Relaxed structures from a DFT study of these cases:
- (benzene)(1,3-cyclohexadiene)ruthenium adsorbed on a full inhibitor layer of acetylacetone (enol) (bound by Hacac → C5H7O2* + ½ H2; 2.5 per nm²) on bare Ru(0001)
- the reaction Ru(C6H6)(chd) → C12H13Ru* + H* (by C-H scission; Ru(C6H6)(chd) = (benzene)(1,3-cyclohexadiene)ruthenium) at a full inhibitor layer of acetylacetone (enol) (bound by Hacac → C5H7O2* + ½ H2; 2.5 per nm²) on bare Ru(0001)
- the reaction Ru(C6H6)(chd) → Ru(chd)* + C6H6* (Ru(C6H6)(chd) = (benzene)(1,3-cyclohexadiene)ruthenium) at a full inhibitor layer of acetylacetone (enol) (bound by Hacac → C5H7O2* + ½ H2; 2.5 per nm²) on bare Ru(0001)
- the reaction [C5H7O2]* + Ru(C6H6)(chd) → [C5H7O2]Ru(C6H6)* + chd (Ru(C6H6)(chd) = (benzene)(1,3-cyclohexadiene)ruthenium) at a full inhibitor layer of acetylacetone (enol) (bound by Hacac → C5H7O2* + ½ H2; 2.5 per nm²) on bare Ru(0001)
- (benzene)(1,3-cyclohexadiene)ruthenium adsorbed on a full inhibitor layer of acetylacetone (enol) (bound by Hacac → C5H7O2* + ½ H2; 2.5 per nm²), less one molecule per cell, on bare Ru(0001)
- the reaction Ru(C6H6)(chd) → C12H13Ru* + H* (by C-H scission; Ru(C6H6)(chd) = (benzene)(1,3-cyclohexadiene)ruthenium) at a full inhibitor layer of acetylacetone (enol) (bound by Hacac → C5H7O2* + ½ H2; 2.5 per nm²), less one molecule per cell, on bare Ru(0001)

They can include metastable forms and reference structures, such as a clean host or a free molecule. Learned potentials proposed many of the starting structures, and made any amorphous part.

A slab (C27H35O6Ru101), relaxed in r2SCAN+rVV10 with the first 50 atoms held:
169
Lattice="13.485 0 0 -6.7425 11.6784 0 0 0 27.5" pbc="T T F"
Ru 0 1.557 6
Ru 2.697 1.557 6
Ru 5.394 1.557 6
Ru 8.091 1.557 6
Ru 10.788 1.557 6
Ru -1.349 3.893 6
Ru 1.348 3.893 6
Ru 4.045 3.893 6
Ru 6.742 3.893 6
Ru 9.439 3.893 6
Ru -2.697 6.229 6
Ru 0 6.229 6
Ru 2.697 6.229 6
Ru 5.394 6.229 6
Ru 8.091 6.229 6
Ru -4.046 8.564 6
Ru -1.349 8.564 6
Ru 1.348 8.564 6
Ru 4.045 8.564 6
Ru 6.742 8.564 6
Ru -5.394 10.9 6
Ru -2.697 10.9 6
Ru 0 10.9 6
Ru 2.697 10.9 6
Ru 5.394 10.9 6
Ru 1.348 0.779 8.126
Ru 4.045 0.779 8.126
Ru 6.742 0.779 8.126
Ru 9.439 0.779 8.126
Ru 12.136 0.779 8.126
Ru 0 3.114 8.126
Ru 2.697 3.114 8.126
Ru 5.394 3.114 8.126
Ru 8.091 3.114 8.126
Ru 10.788 3.114 8.126
Ru -1.349 5.45 8.126
Ru 1.348 5.45 8.126
Ru 4.045 5.45 8.126
Ru 6.742 5.45 8.126
Ru 9.439 5.45 8.126
Ru -2.697 7.786 8.126
Ru 0 7.786 8.126
Ru 2.697 7.786 8.126
Ru 5.394 7.786 8.126
Ru 8.091 7.786 8.126
Ru -4.046 10.121 8.126
Ru -1.349 10.121 8.126
Ru 1.348 10.121 8.126
Ru 4.045 10.121 8.126
Ru 6.742 10.121 8.126
Ru -1.343 3.893 10.247
Ru 1.356 3.897 10.241
Ru 4.043 3.894 10.24
Ru 2.706 6.221 10.245
Ru 5.397 6.227 10.238
Ru -1.353 8.569 10.247
Ru 1.352 8.573 10.247
Ru 0.011 10.913 10.243
Ru 2.714 10.904 10.226
Ru 0.002 1.553 10.256
Ru 2.692 1.556 10.252
Ru 5.392 1.563 10.254
Ru 8.099 1.55 10.263
Ru 10.787 1.552 10.252
Ru 6.747 3.892 10.253
Ru 9.439 3.898 10.256
Ru -2.71 6.229 10.251
Ru 0.008 6.218 10.258
Ru 8.092 6.241 10.26
Ru -4.053 8.559 10.256
Ru 4.044 8.558 10.274
Ru 6.743 8.565 10.28
Ru -5.399 10.901 10.253
Ru -2.704 10.905 10.252
Ru 5.382 10.904 10.259
Ru 1.324 0.811 12.297
Ru 4.029 0.813 12.294
Ru 6.695 0.781 12.297
Ru 12.16 0.777 12.292
Ru 0.008 3.09 12.284
Ru 2.701 3.089 12.276
Ru 5.38 3.103 12.266
Ru 8.091 3.11 12.322
Ru 10.839 3.106 12.276
Ru -1.333 5.433 12.271
Ru 6.749 5.424 12.278
Ru -2.655 7.779 12.297
Ru -0.014 7.789 12.251
Ru 2.672 7.806 12.305
Ru 5.374 7.772 12.328
Ru -4.034 10.138 12.299
Ru -1.351 10.132 12.26
Ru 1.306 10.101 12.319
Ru 4.065 10.131 12.291
Ru 6.693 10.152 12.314
Ru 4.091 5.376 12.433
Ru 9.479 5.424 12.352
Ru 1.3 5.455 12.366
Ru 8.065 7.824 12.431
Ru 9.498 0.805 12.47
O 6.767 0.642 14.408
C 4.807 5.815 14.43
C 2.316 6.232 14.449
O 2.564 7.546 14.404
O -2.764 7.727 14.416
C 8.188 8.99 14.442
C 1.038 11.455 14.445
C 9.4 1.711 14.464
O 8.304 2.62 14.516
H 6.875 5.101 14.528
C 3.462 5.343 14.518
C 9.803 5.531 14.516
C 0.987 5.742 14.546
C -3.848 6.948 14.468
O 5.04 7.216 14.526
H -3.377 9.089 14.54
O -4.136 9.781 14.452
C 0.775 10.055 14.451
H 6.629 10.548 14.454
C 9.123 0.311 14.563
H 1.577 0.461 14.643
H 7.501 2.003 14.58
H 4.097 7.595 14.595
C 8.342 7.584 14.58
H 4.081 0.26 14.652
H 11.021 3.154 14.662
H -0.257 9.796 14.704
H -2.682 5.239 14.832
H 0.23 6.474 14.824
H 3.293 4.345 14.911
H 1.514 9.393 14.893
H 0.853 4.756 14.98
H 9.013 4.95 14.983
H 7.528 7.031 15.026
H 3.139 11.338 14.984
H 5.648 3.964 15.077
C 5.911 5.023 15.061
C 7.03 9.707 15.062
H 11.391 1.521 15.206
C 10.601 2.272 15.164
C 3.587 1.018 15.265
C 2.171 1.11 15.29
H 6.217 9.018 15.269
H 7.38 10.185 15.985
H 0.45 2.143 16.12
C 1.53 2.058 16.125
H 6.085 5.369 16.089
H 5.428 1.653 16.19
C 4.355 1.799 16.161
H 10.321 2.578 16.18
C 2.303 2.809 17.037
C 3.725 2.696 17.059
H -4.104 9.527 17.152
Ru 2.847 0.684 17.347
H -1.82 10.471 17.597
H 1.81 3.463 17.746
H 4.309 3.274 17.762
C -3.937 10.3 17.896
C -2.645 10.831 18.209
H -6.051 10.749 18.309
C -5.014 10.982 18.53
C 2.138 0.389 19.37
H 5.352 0.116 19.645
C -2.283 11.164 19.642
H 1.346 1.046 19.723
H -2.012 10.246 20.179
C 3.292 0.203 20.335
H 3.608 1.181 20.706
H -3.79 11.316 21.213

A slab (C27H35O6Ru101), relaxed in r2SCAN+rVV10 with the first 50 atoms held:
169
Lattice="13.485 0 0 -6.7425 11.6784 0 0 0 27.5" pbc="T T F"
Ru 0 1.557 6
Ru 2.697 1.557 6
Ru 5.394 1.557 6
Ru 8.091 1.557 6
Ru 10.788 1.557 6
Ru -1.349 3.893 6
Ru 1.348 3.893 6
Ru 4.045 3.893 6
Ru 6.742 3.893 6
Ru 9.439 3.893 6
Ru -2.697 6.229 6
Ru 0 6.229 6
Ru 2.697 6.229 6
Ru 5.394 6.229 6
Ru 8.091 6.229 6
Ru -4.046 8.564 6
Ru -1.349 8.564 6
Ru 1.348 8.564 6
Ru 4.045 8.564 6
Ru 6.742 8.564 6
Ru -5.394 10.9 6
Ru -2.697 10.9 6
Ru 0 10.9 6
Ru 2.697 10.9 6
Ru 5.394 10.9 6
Ru 1.348 0.779 8.126
Ru 4.045 0.779 8.126
Ru 6.742 0.779 8.126
Ru 9.439 0.779 8.126
Ru 12.136 0.779 8.126
Ru 0 3.114 8.126
Ru 2.697 3.114 8.126
Ru 5.394 3.114 8.126
Ru 8.091 3.114 8.126
Ru 10.788 3.114 8.126
Ru -1.349 5.45 8.126
Ru 1.348 5.45 8.126
Ru 4.045 5.45 8.126
Ru 6.742 5.45 8.126
Ru 9.439 5.45 8.126
Ru -2.697 7.786 8.126
Ru 0 7.786 8.126
Ru 2.697 7.786 8.126
Ru 5.394 7.786 8.126
Ru 8.091 7.786 8.126
Ru -4.046 10.121 8.126
Ru -1.349 10.121 8.126
Ru 1.348 10.121 8.126
Ru 4.045 10.121 8.126
Ru 6.742 10.121 8.126
Ru -1.344 3.893 10.247
Ru 1.356 3.896 10.241
Ru 4.043 3.895 10.241
Ru 2.706 6.221 10.245
Ru 5.398 6.227 10.238
Ru -1.353 8.569 10.247
Ru 1.351 8.573 10.247
Ru 0.011 10.913 10.243
Ru 2.714 10.904 10.226
Ru 0.002 1.554 10.256
Ru 2.692 1.556 10.251
Ru 5.392 1.563 10.253
Ru 8.099 1.551 10.263
Ru 10.787 1.552 10.252
Ru 6.747 3.892 10.252
Ru 9.439 3.898 10.256
Ru -2.71 6.229 10.251
Ru 0.007 6.219 10.258
Ru 8.091 6.241 10.26
Ru -4.053 8.56 10.257
Ru 4.044 8.558 10.274
Ru 6.744 8.566 10.28
Ru -5.399 10.901 10.254
Ru -2.705 10.905 10.251
Ru 5.382 10.904 10.259
Ru 1.327 0.811 12.298
Ru 4.028 0.811 12.289
Ru 6.693 0.781 12.297
Ru 12.161 0.776 12.292
Ru 0.008 3.089 12.285
Ru 2.703 3.085 12.278
Ru 5.378 3.101 12.267
Ru 8.091 3.11 12.322
Ru 10.839 3.106 12.276
Ru -1.333 5.434 12.271
Ru 6.749 5.424 12.278
Ru -2.656 7.781 12.297
Ru -0.013 7.789 12.252
Ru 2.671 7.806 12.304
Ru 5.374 7.773 12.327
Ru -4.034 10.142 12.303
Ru -1.352 10.134 12.26
Ru 1.306 10.101 12.318
Ru 4.065 10.131 12.291
Ru 6.693 10.153 12.312
Ru 4.09 5.377 12.43
Ru 9.478 5.424 12.351
Ru 1.3 5.454 12.365
Ru 8.065 7.824 12.431
Ru 9.498 0.805 12.469
O 6.768 0.643 14.408
C 4.807 5.817 14.428
C 2.316 6.229 14.447
O 2.561 7.544 14.404
O -2.765 7.727 14.416
C 8.186 8.989 14.444
C 1.039 11.457 14.445
C 9.4 1.712 14.463
O 8.303 2.621 14.515
H 6.877 5.104 14.518
C 3.463 5.342 14.516
C 9.804 5.531 14.515
C 0.988 5.736 14.546
C -3.848 6.948 14.467
O 5.037 7.217 14.524
H -3.382 9.096 14.548
O -4.142 9.783 14.462
C 0.776 10.056 14.45
H 6.635 10.553 14.46
C 9.123 0.313 14.562
H 7.501 2.003 14.58
H 4.094 7.595 14.594
C 8.342 7.583 14.58
H 4.093 0.251 14.744
H 1.592 0.469 14.7
H 11.022 3.155 14.66
H -0.256 9.797 14.704
H -2.681 5.239 14.831
H 0.23 6.466 14.825
H 3.296 4.343 14.906
H 1.516 9.395 14.892
H 0.858 4.75 14.98
H 9.014 4.95 14.983
H 7.528 7.028 15.024
H 3.14 11.34 14.983
H 5.652 3.967 15.074
C 5.914 5.026 15.055
C 7.023 9.7 15.06
H 11.391 1.522 15.206
C 10.602 2.274 15.163
H 6.204 9.012 15.247
C 2.184 1.142 15.319
C 3.596 1.004 15.358
H 7.359 10.159 15.997
H 6.093 5.375 16.081
H 5.443 1.748 16.212
C 4.366 1.861 16.185
H 0.458 2.1 16.195
C 1.541 2.057 16.181
H 10.321 2.582 16.178
C 3.712 2.77 17.049
C 2.295 2.883 17.057
H -4.312 9.637 17.334
Ru 2.861 0.768 17.427
H 4.297 3.361 17.744
H 1.801 3.578 17.723
C -4.22 10.439 18.059
H -6.279 11.059 18.053
H -2.026 10.428 18.157
C -2.945 10.877 18.517
C -5.312 11.244 18.52
C 3.749 0.36 19.354
H 4.705 0.835 19.566
C -5.388 11.658 19.977
H 0.611 0.774 20.082
C 2.727 0.457 20.468
H -5.75 10.817 20.582
H 2.673 1.493 20.811
H -3.681 11.544 21.331

A slab (C27H35O6Ru101), relaxed in r2SCAN+rVV10 with the first 50 atoms held:
169
Lattice="13.485 0 0 -6.7425 11.6784 0 0 0 27.5" pbc="T T F"
Ru 0 1.557 6
Ru 2.697 1.557 6
Ru 5.394 1.557 6
Ru 8.091 1.557 6
Ru 10.788 1.557 6
Ru -1.349 3.893 6
Ru 1.348 3.893 6
Ru 4.045 3.893 6
Ru 6.742 3.893 6
Ru 9.439 3.893 6
Ru -2.697 6.229 6
Ru 0 6.229 6
Ru 2.697 6.229 6
Ru 5.394 6.229 6
Ru 8.091 6.229 6
Ru -4.046 8.564 6
Ru -1.349 8.564 6
Ru 1.348 8.564 6
Ru 4.045 8.564 6
Ru 6.742 8.564 6
Ru -5.394 10.9 6
Ru -2.697 10.9 6
Ru 0 10.9 6
Ru 2.697 10.9 6
Ru 5.394 10.9 6
Ru 1.348 0.779 8.126
Ru 4.045 0.779 8.126
Ru 6.742 0.779 8.126
Ru 9.439 0.779 8.126
Ru 12.136 0.779 8.126
Ru 0 3.114 8.126
Ru 2.697 3.114 8.126
Ru 5.394 3.114 8.126
Ru 8.091 3.114 8.126
Ru 10.788 3.114 8.126
Ru -1.349 5.45 8.126
Ru 1.348 5.45 8.126
Ru 4.045 5.45 8.126
Ru 6.742 5.45 8.126
Ru 9.439 5.45 8.126
Ru -2.697 7.786 8.126
Ru 0 7.786 8.126
Ru 2.697 7.786 8.126
Ru 5.394 7.786 8.126
Ru 8.091 7.786 8.126
Ru -4.046 10.121 8.126
Ru -1.349 10.121 8.126
Ru 1.348 10.121 8.126
Ru 4.045 10.121 8.126
Ru 6.742 10.121 8.126
Ru -1.344 3.893 10.247
Ru 1.356 3.897 10.24
Ru 4.043 3.895 10.241
Ru 2.706 6.222 10.245
Ru 5.397 6.227 10.238
Ru -1.353 8.569 10.247
Ru 1.351 8.573 10.247
Ru 0.011 10.913 10.243
Ru 2.714 10.904 10.226
Ru 0.002 1.553 10.255
Ru 2.692 1.555 10.252
Ru 5.392 1.563 10.253
Ru 8.099 1.551 10.263
Ru 10.787 1.552 10.253
Ru 6.747 3.893 10.252
Ru 9.439 3.898 10.256
Ru -2.71 6.228 10.251
Ru 0.007 6.219 10.258
Ru 8.092 6.241 10.261
Ru -4.053 8.56 10.257
Ru 4.044 8.558 10.274
Ru 6.743 8.566 10.281
Ru -5.399 10.901 10.253
Ru -2.704 10.905 10.251
Ru 5.382 10.904 10.259
Ru 1.326 0.812 12.297
Ru 4.029 0.813 12.291
Ru 6.693 0.781 12.297
Ru 12.161 0.777 12.292
Ru 0.008 3.089 12.285
Ru 2.702 3.087 12.277
Ru 5.379 3.102 12.266
Ru 8.09 3.11 12.322
Ru 10.84 3.106 12.276
Ru -1.332 5.433 12.271
Ru 6.748 5.425 12.277
Ru -2.655 7.78 12.297
Ru -0.013 7.79 12.252
Ru 2.672 7.807 12.305
Ru 5.373 7.771 12.328
Ru -4.033 10.141 12.301
Ru -1.353 10.133 12.26
Ru 1.306 10.101 12.319
Ru 4.064 10.131 12.291
Ru 6.692 10.153 12.315
Ru 4.091 5.376 12.432
Ru 9.478 5.425 12.352
Ru 1.3 5.455 12.365
Ru 8.066 7.821 12.425
Ru 9.497 0.806 12.467
O 6.768 0.641 14.409
C 4.808 5.814 14.43
C 2.318 6.234 14.449
O 2.567 7.547 14.404
O -2.769 7.727 14.416
C 8.187 8.995 14.446
H 6.62 10.547 14.444
C 1.04 11.456 14.446
C 9.398 1.715 14.462
O 8.3 2.621 14.514
H 6.875 5.097 14.53
C 3.462 5.343 14.518
C 9.795 5.532 14.518
C 0.988 5.746 14.546
C -3.854 6.95 14.467
O 5.042 7.215 14.525
H -3.379 9.09 14.544
O -4.138 9.783 14.46
C 0.782 10.055 14.454
C 9.124 0.315 14.562
H 7.498 2.002 14.58
H 4.099 7.594 14.594
C 8.337 7.589 14.577
H 4.086 0.238 14.73
H 1.586 0.481 14.664
H 11.019 3.159 14.654
H -0.249 9.792 14.709
H -2.691 5.239 14.837
H 0.232 6.48 14.822
H 3.292 4.346 14.91
H 1.525 9.397 14.893
H 0.852 4.76 14.979
H 9.003 4.954 14.984
H 7.52 7.036 15.018
H 3.142 11.344 14.983
H 5.645 3.962 15.082
C 5.91 5.021 15.063
C 7.026 9.712 15.058
H 11.389 1.529 15.208
C 10.599 2.28 15.161
C 3.593 1.011 15.32
C 2.179 1.133 15.308
H 6.216 9.021 15.271
H 7.372 10.201 15.977
C 1.539 2.117 16.102
H 0.46 2.223 16.07
H 6.083 5.369 16.09
C 4.354 1.798 16.216
H 10.318 2.593 16.174
H 5.422 1.632 16.276
C 2.306 2.876 17.013
C 3.723 2.732 17.075
H -4.148 9.597 17.253
Ru 2.791 0.752 17.392
H 1.81 3.559 17.692
H 4.303 3.314 17.778
H -1.891 10.551 17.802
C -4.021 10.386 17.988
H -6.154 10.845 18.274
C -2.748 10.925 18.359
C -5.131 11.082 18.546
C 1.977 0.51 19.379
H 1.167 1.176 19.671
H 5.172 0.242 19.837
C -2.465 11.294 19.801
C 3.078 0.354 20.409
H -2.229 10.389 20.376
H 3.376 1.343 20.764
H -4.051 11.496 21.286

A slab (C27H35O6Ru101), relaxed in r2SCAN+rVV10 with the first 50 atoms held:
169
Lattice="13.485 0 0 -6.7425 11.6784 0 0 0 27.5" pbc="T T F"
Ru 0 1.557 6
Ru 2.697 1.557 6
Ru 5.394 1.557 6
Ru 8.091 1.557 6
Ru 10.788 1.557 6
Ru -1.349 3.893 6
Ru 1.348 3.893 6
Ru 4.045 3.893 6
Ru 6.742 3.893 6
Ru 9.439 3.893 6
Ru -2.697 6.229 6
Ru 0 6.229 6
Ru 2.697 6.229 6
Ru 5.394 6.229 6
Ru 8.091 6.229 6
Ru -4.046 8.564 6
Ru -1.349 8.564 6
Ru 1.348 8.564 6
Ru 4.045 8.564 6
Ru 6.742 8.564 6
Ru -5.394 10.9 6
Ru -2.697 10.9 6
Ru 0 10.9 6
Ru 2.697 10.9 6
Ru 5.394 10.9 6
Ru 1.348 0.779 8.126
Ru 4.045 0.779 8.126
Ru 6.742 0.779 8.126
Ru 9.439 0.779 8.126
Ru 12.136 0.779 8.126
Ru 0 3.114 8.126
Ru 2.697 3.114 8.126
Ru 5.394 3.114 8.126
Ru 8.091 3.114 8.126
Ru 10.788 3.114 8.126
Ru -1.349 5.45 8.126
Ru 1.348 5.45 8.126
Ru 4.045 5.45 8.126
Ru 6.742 5.45 8.126
Ru 9.439 5.45 8.126
Ru -2.697 7.786 8.126
Ru 0 7.786 8.126
Ru 2.697 7.786 8.126
Ru 5.394 7.786 8.126
Ru 8.091 7.786 8.126
Ru -4.046 10.121 8.126
Ru -1.349 10.121 8.126
Ru 1.348 10.121 8.126
Ru 4.045 10.121 8.126
Ru 6.742 10.121 8.126
Ru 2.683 1.562 10.241
Ru 5.384 1.563 10.244
Ru 1.344 3.892 10.221
Ru 4.043 3.907 10.242
Ru 6.75 3.891 10.248
Ru -2.713 6.228 10.244
Ru 5.402 6.226 10.233
Ru -1.352 8.566 10.243
Ru 1.351 8.578 10.239
Ru -5.396 10.888 10.241
Ru -2.707 10.901 10.248
Ru 0.013 10.908 10.235
Ru 2.714 10.902 10.224
Ru 8.101 1.547 10.259
Ru 0.005 1.58 10.277
Ru 10.793 1.55 10.252
Ru -1.338 3.884 10.253
Ru 9.438 3.891 10.261
Ru 0.011 6.205 10.253
Ru 2.708 6.22 10.251
Ru 8.087 6.239 10.252
Ru -4.047 8.553 10.254
Ru 4.048 8.562 10.266
Ru 6.751 8.568 10.264
Ru 5.387 10.907 10.27
Ru -0.004 7.767 12.245
Ru 12.139 0.747 12.306
Ru 1.361 0.768 12.32
Ru 4.015 0.814 12.277
Ru 6.67 0.775 12.273
Ru 2.695 3.106 12.28
Ru 5.368 3.106 12.26
Ru 8.082 3.096 12.319
Ru 10.781 3.082 12.291
Ru 6.749 5.421 12.274
Ru 9.463 5.414 12.344
Ru -1.326 5.468 12.284
Ru -2.646 7.753 12.285
Ru 2.693 7.832 12.289
Ru 5.398 7.784 12.307
Ru -4.032 10.127 12.308
Ru -1.357 10.133 12.256
Ru 1.292 10.103 12.31
Ru 4.078 10.141 12.288
Ru 6.714 10.151 12.285
Ru 4.097 5.393 12.442
Ru 1.323 5.489 12.351
Ru 8.067 7.837 12.434
Ru 9.477 0.798 12.481
Ru 0.083 3.03 12.702
H -1.364 3.936 13.261
O 6.613 0.587 14.37
C 4.901 5.884 14.419
C 2.46 6.466 14.444
O -2.732 7.629 14.404
O 2.763 7.76 14.413
C 0.603 9.996 14.402
C 0.876 11.394 14.417
H -0.246 0.573 14.536
C 9.215 1.652 14.499
Ru 1.975 2.081 14.486
O 8.127 2.566 14.503
H 6.934 5.078 14.528
C 3.535 5.503 14.539
C 9.777 5.453 14.52
C 1.111 6.037 14.475
C -3.828 6.867 14.457
O 5.181 7.277 14.474
C 8.223 8.916 14.46
H -3.342 9.011 14.526
O -4.095 9.703 14.459
C 8.956 0.251 14.554
H 7.319 1.957 14.551
C 8.373 7.512 14.564
H 4.249 7.7 14.568
H -0.443 9.747 14.621
C -0.022 2.694 14.744
H 0.378 6.799 14.749
H 6.87 10.563 14.746
H 3.784 0.044 14.757
H 4.487 2.423 14.85
H 10.714 3.144 14.833
H -2.725 5.123 14.834
H 3.277 4.526 14.932
H 1.323 9.323 14.858
H 8.963 4.902 14.98
H 0.962 5.081 14.951
H 7.56 6.963 15.012
H 2.967 11.286 14.996
H 5.678 4.026 15.142
C 5.976 5.07 15.074
C 0.102 1.353 15.222
H 6.232 8.976 15.233
C 7.117 9.6 15.192
H 11.182 1.509 15.265
C 10.356 2.21 15.263
H -0.841 4.641 15.349
C 3.51 0.651 15.615
C 3.878 2.022 15.659
C -0.477 3.691 15.721
H 6.175 5.453 16.084
H 7.462 9.803 16.213
H 10.046 2.426 16.294
C -0.137 1.012 16.677
C 3.131 0.004 16.809
H 12.327 0.609 16.753
H -3.825 10.621 16.778
C 3.78 2.722 16.891
H 4.07 3.765 16.941
H 0.523 0.205 16.999
C -0.524 3.46 17.041
C 0 2.2 17.634
H -0.9 4.234 17.704
H 1.059 2.347 17.873
C 3.088 0.69 18.003
C 3.397 2.063 18.038
H -0.493 1.978 18.584
H 2.82 0.175 18.918
H 3.357 2.6 18.979

A slab (C27H35O6Ru101), relaxed in r2SCAN+rVV10 with the first 50 atoms held:
169
Lattice="13.485 0 0 -6.7425 11.6784 0 0 0 27.5" pbc="T T F"
Ru 0 1.557 6
Ru 2.697 1.557 6
Ru 5.394 1.557 6
Ru 8.091 1.557 6
Ru 10.788 1.557 6
Ru -1.349 3.893 6
Ru 1.348 3.893 6
Ru 4.045 3.893 6
Ru 6.742 3.893 6
Ru 9.439 3.893 6
Ru -2.697 6.229 6
Ru 0 6.229 6
Ru 2.697 6.229 6
Ru 5.394 6.229 6
Ru 8.091 6.229 6
Ru -4.046 8.564 6
Ru -1.349 8.564 6
Ru 1.348 8.564 6
Ru 4.045 8.564 6
Ru 6.742 8.564 6
Ru -5.394 10.9 6
Ru -2.697 10.9 6
Ru 0 10.9 6
Ru 2.697 10.9 6
Ru 5.394 10.9 6
Ru 1.348 0.779 8.126
Ru 4.045 0.779 8.126
Ru 6.742 0.779 8.126
Ru 9.439 0.779 8.126
Ru 12.136 0.779 8.126
Ru 0 3.114 8.126
Ru 2.697 3.114 8.126
Ru 5.394 3.114 8.126
Ru 8.091 3.114 8.126
Ru 10.788 3.114 8.126
Ru -1.349 5.45 8.126
Ru 1.348 5.45 8.126
Ru 4.045 5.45 8.126
Ru 6.742 5.45 8.126
Ru 9.439 5.45 8.126
Ru -2.697 7.786 8.126
Ru 0 7.786 8.126
Ru 2.697 7.786 8.126
Ru 5.394 7.786 8.126
Ru 8.091 7.786 8.126
Ru -4.046 10.121 8.126
Ru -1.349 10.121 8.126
Ru 1.348 10.121 8.126
Ru 4.045 10.121 8.126
Ru 6.742 10.121 8.126
Ru 2.686 1.564 10.248
Ru 5.381 1.561 10.247
Ru 10.792 1.551 10.247
Ru -1.333 3.882 10.25
Ru 1.34 3.888 10.223
Ru 4.05 3.909 10.239
Ru 6.753 3.891 10.249
Ru -2.71 6.226 10.245
Ru 5.401 6.225 10.232
Ru -1.351 8.565 10.245
Ru 1.35 8.577 10.24
Ru -5.394 10.883 10.235
Ru 0.012 10.91 10.238
Ru 2.714 10.902 10.222
Ru 8.1 1.547 10.258
Ru 0.009 1.578 10.265
Ru 9.44 3.891 10.261
Ru 0.011 6.206 10.255
Ru 2.706 6.218 10.25
Ru 8.088 6.238 10.253
Ru -4.043 8.551 10.251
Ru 4.05 8.562 10.265
Ru 6.751 8.566 10.266
Ru -2.705 10.908 10.251
Ru 5.388 10.906 10.267
Ru -0.006 7.771 12.249
Ru 1.335 0.745 12.317
Ru 4.013 0.818 12.297
Ru 6.668 0.778 12.276
Ru 12.135 0.761 12.299
Ru 5.369 3.107 12.261
Ru 8.093 3.096 12.318
Ru 10.793 3.079 12.289
Ru 2.698 3.163 12.294
Ru 6.746 5.419 12.275
Ru 9.463 5.416 12.348
Ru -1.322 5.456 12.286
Ru -2.644 7.75 12.287
Ru 2.692 7.831 12.288
Ru 5.395 7.781 12.305
Ru -4.032 10.128 12.297
Ru -1.36 10.141 12.259
Ru 1.294 10.104 12.308
Ru 4.076 10.149 12.286
Ru 6.715 10.154 12.298
Ru 4.094 5.391 12.448
Ru 1.318 5.487 12.356
Ru 8.072 7.819 12.415
Ru 9.481 0.796 12.486
Ru 0.102 2.999 12.813
H -1.369 3.929 13.281
O 6.63 0.599 14.374
Ru 2.043 1.901 14.382
C 4.899 5.892 14.422
C 2.463 6.483 14.445
O -2.765 7.657 14.411
O 2.772 7.775 14.415
C 8.197 8.948 14.436
O -4.12 9.721 14.448
C 0.605 10.003 14.399
H 6.508 10.378 14.412
C 0.887 11.401 14.416
C 9.241 1.649 14.505
O 8.157 2.569 14.508
H 6.93 5.08 14.52
C 3.533 5.513 14.545
C 9.746 5.479 14.525
C 1.109 6.065 14.47
C -3.862 6.895 14.46
O 5.184 7.284 14.476
H -3.37 9.014 14.519
C 8.971 0.249 14.555
H 7.346 1.964 14.556
C 8.339 7.545 14.562
H 4.251 7.711 14.567
H -0.443 9.763 14.617
H 0.382 6.835 14.738
H -0.029 0.552 14.815
H 4.611 2.313 14.84
C 0.004 2.687 14.828
H -2.758 5.152 14.849
H -2.817 11.618 14.792
H 10.738 3.138 14.871
H 3.273 4.535 14.934
H 1.32 9.327 14.86
H 8.932 4.927 14.983
H 0.949 5.116 14.958
H 7.519 6.998 15
H 2.977 11.277 14.996
H 5.673 4.032 15.139
C 5.975 5.075 15.071
C 7.043 9.658 15.067
H 11.21 1.496 15.278
C 10.38 2.196 15.284
H -0.867 4.646 15.293
C 0.202 1.417 15.434
H 6.304 8.943 15.415
C 3.653 0.555 15.643
C 4.007 1.923 15.654
C -0.459 3.747 15.737
H 7.421 10.26 15.898
H 6.183 5.457 16.08
H 10.062 2.393 16.316
H -3.756 10.559 16.811
C -3.53 11.619 16.826
C -0.059 1.195 16.905
C 3.853 2.656 16.851
H 4.13 3.704 16.883
H 12.39 0.835 17.003
C -0.467 3.638 17.074
H 0.574 0.394 17.295
H -0.854 4.458 17.673
C 0.108 2.449 17.758
H 1.175 2.631 17.929
C 3.127 0.658 18.002
C 3.436 2.025 18.007
H -0.339 2.305 18.746
H 2.819 0.17 18.92
H 3.368 2.589 18.931
